Relaxed structures: Cmcm Pd3S(110) on Fd-3m MgCu2(100)

5 cells of Pd3S(110) on 6 of MgCu2(100), with [1-11] along [01-3]; the film is strained by +4.5% and −3.6% in the plane and +0.2% along its normal. The learned potential PET-MAD placed the film on the substrate, for up to three pairs of terminations. DFT then relaxed up to 6 Å on each side of the interface, with the rest of the substrate held and the rest of the film rigid, and the same atoms of each slab alone.

The strained slab of Cmcm Pd3S(110) alone (90 Pd and 30 S atoms), relaxed in r2SCAN+rVV10:
120
Lattice="4.9071 9.8142 0 -9.8142 9.8142 0 0 0 25.6" pbc="T T F"
Pd -4.419 6.348 6.613
Pd -0.593 8.545 6.59
Pd 3.473 10.212 6.606
Pd -7.467 12.45 6.595
Pd -3.464 14.274 6.59
S 0.429 1.531 7.101
S -2.516 7.433 7.095
S 1.419 9.372 7.101
S -5.468 13.323 7.097
S -1.526 15.247 7.115
Pd -2.233 4.029 7.893
Pd 1.807 5.711 7.886
Pd -5.117 9.784 7.886
Pd -1.144 11.641 7.89
Pd -4.18 17.733 7.894
Pd -0.969 6.386 8.466
Pd -6.417 7.293 8.503
Pd 2.851 8.233 8.544
Pd -7.858 10.297 8.491
Pd 1.517 11.235 8.476
Pd -3.964 12.217 8.492
Pd -0.071 14.137 8.546
Pd -5.378 15.167 8.502
Pd 0.378 3.34 8.559
Pd -2.527 9.239 8.562
Pd -0.76 0.841 9.175
Pd -3.724 6.77 9.168
Pd 0.17 8.835 9.166
Pd -6.698 12.75 9.162
Pd -2.748 14.648 9.171
S 0.564 5.284 9.74
S -6.295 9.207 9.743
S -2.38 11.173 9.747
S 1.567 13.116 9.752
S -5.315 17.055 9.758
Pd -1.432 4.344 10.533
Pd 2.521 6.229 10.533
Pd -4.372 10.211 10.536
Pd -0.416 12.117 10.528
Pd -3.375 18.051 10.525
Pd -5.705 5.831 10.82
Pd -1.753 7.74 10.817
Pd 2.142 9.76 10.821
Pd -8.629 11.684 10.82
Pd -4.715 13.66 10.815
S -0.813 0.911 11.501
S -3.759 6.802 11.5
S 0.166 8.763 11.501
S -6.703 12.691 11.499
S -2.776 14.65 11.501
Pd 0.536 5.267 12.161
Pd -6.334 9.193 12.161
Pd -2.408 11.156 12.161
Pd 1.518 13.118 12.161
Pd -5.352 17.044 12.161
Pd -0.729 2.796 12.818
Pd -2.199 5.739 12.822
Pd 1.726 7.702 12.822
Pd -3.674 8.685 12.818
Pd -9.069 9.665 12.822
Pd 0.252 10.648 12.818
Pd -5.144 11.628 12.822
Pd -1.218 13.59 12.822
Pd -6.618 14.574 12.818
Pd -2.692 16.536 12.818
Pd -4.936 6.21 13.476
Pd -1.01 8.173 13.476
Pd 2.916 10.136 13.476
Pd -7.88 12.099 13.476
Pd -3.954 14.062 13.476
S -0.656 4.672 14.138
S 3.27 6.635 14.138
S -7.526 8.598 14.138
S -3.6 10.561 14.138
S 0.326 12.524 14.138
Pd -2.655 3.686 14.806
Pd 1.271 5.649 14.806
Pd -5.599 9.575 14.806
Pd -1.673 11.537 14.806
Pd -4.617 17.426 14.806
Pd -0.041 1.297 15.114
Pd -2.986 7.186 15.114
Pd 0.94 9.148 15.114
Pd -5.93 13.074 15.114
Pd -2.004 15.037 15.114
S -4.973 6.196 15.853
S -1.047 8.159 15.853
S 2.878 10.122 15.853
S -7.917 12.085 15.853
S -3.992 14.047 15.853
Pd -0.702 4.654 16.452
Pd 3.224 6.617 16.452
Pd -7.572 8.58 16.452
Pd -3.646 10.543 16.452
Pd 0.28 12.505 16.452
Pd -1.921 2.17 17.134
Pd 2.004 4.133 17.134
Pd -3.42 5.17 17.14
Pd 0.506 7.133 17.14
Pd -4.866 8.059 17.134
Pd 4.431 9.096 17.14
Pd -0.94 10.021 17.134
Pd -6.364 11.059 17.14
Pd -2.439 13.022 17.14
Pd -3.884 15.91 17.134
Pd 0.731 1.692 17.744
Pd -2.214 7.58 17.744
Pd 1.712 9.543 17.744
Pd -5.158 13.469 17.744
Pd -1.232 15.432 17.744
S -1.855 4.076 18.518
S 2.071 6.039 18.518
S -4.8 9.964 18.518
S -0.874 11.927 18.518
S -3.818 17.816 18.518
Pd 0.093 5.052 18.999
Pd -6.777 8.978 18.999
Pd -2.851 10.941 18.999
Pd 1.075 12.903 18.999
Pd -5.795 16.829 18.999
